Relaxed crystal structures

Ho2Ge2O7 (P41212), relaxed in r2SCAN:
{"group": "P4_12_12", "cell": {"a": 6.777, "c": 12.349}, "sites": [["Ho", "8b", 0.1259, 0.3539, 0.1146], ["Ge", "8b", 0.1002, 0.1517, 0.6311], ["O", "4a", 0.804, 0.804, 0], ["O", "8b", 0.033, 0.0774, 0.8726], ["O", "8b", 0.0639, 0.6622, 0.1789], ["O", "8b", 0.1432, 0.3177, 0.2945]]}

Y2Ge2O7 (Cmc21), no spin, relaxed in r2SCAN:
{"group": "Cmc2_1", "cell": {"a": 3.684, "b": 24.631, "c": 5.511}, "sites": [["Y", "4a", 0, 0.2953, 0.304], ["Y", "4a", 0, 0.4394, 0.5797], ["Ge", "4a", 0, 0.8373, 0.762], ["Ge", "4a", 0, 0.946, 0.1346], ["O", "4a", 0, 0.9887, 0.4685], ["O", "4a", 0, 0.8894, 0.3478], ["O", "4a", 0, 0.9096, 0.8399], ["O", "4a", 0, 0.7981, 0.0285], ["O", "4a", 0, 0.7821, 0.5432], ["O", "4a", 0, 0.3466, 0.68], ["O", "4a", 0, 0.4573, 0.1649]]}

Sc2Ge2O7 (C2/c), relaxed in r2SCAN:
{"group": "C2/c", "cell": {"a": 12.172, "b": 7.002, "c": 10.881, "beta": 101.04}, "sites": [["Sc", "8f", 0.3665, 0.1289, 0.4854], ["Sc", "8f", 0.1202, 0.1244, 0.9753], ["Ge", "8f", 0.248, 0.1178, 0.7491], ["Ge", "4e", 0, 0.5286, 0.25], ["Ge", "4e", 0, 0.1191, 0.25], ["O", "8f", 0.3007, 0.132, 0.2812], ["O", "8f", 0.4805, 0.1122, 0.0976], ["O", "8f", 0.2131, 0.101, 0.5696], ["O", "8f", 0.3967, 0.1629, 0.7191], ["O", "8f", 0.7037, 0.1489, 0.5793], ["O", "8f", 1.0075, 0.1383, 0.4208], ["O", "8f", 0.1089, 0.0627, 0.7828]]}
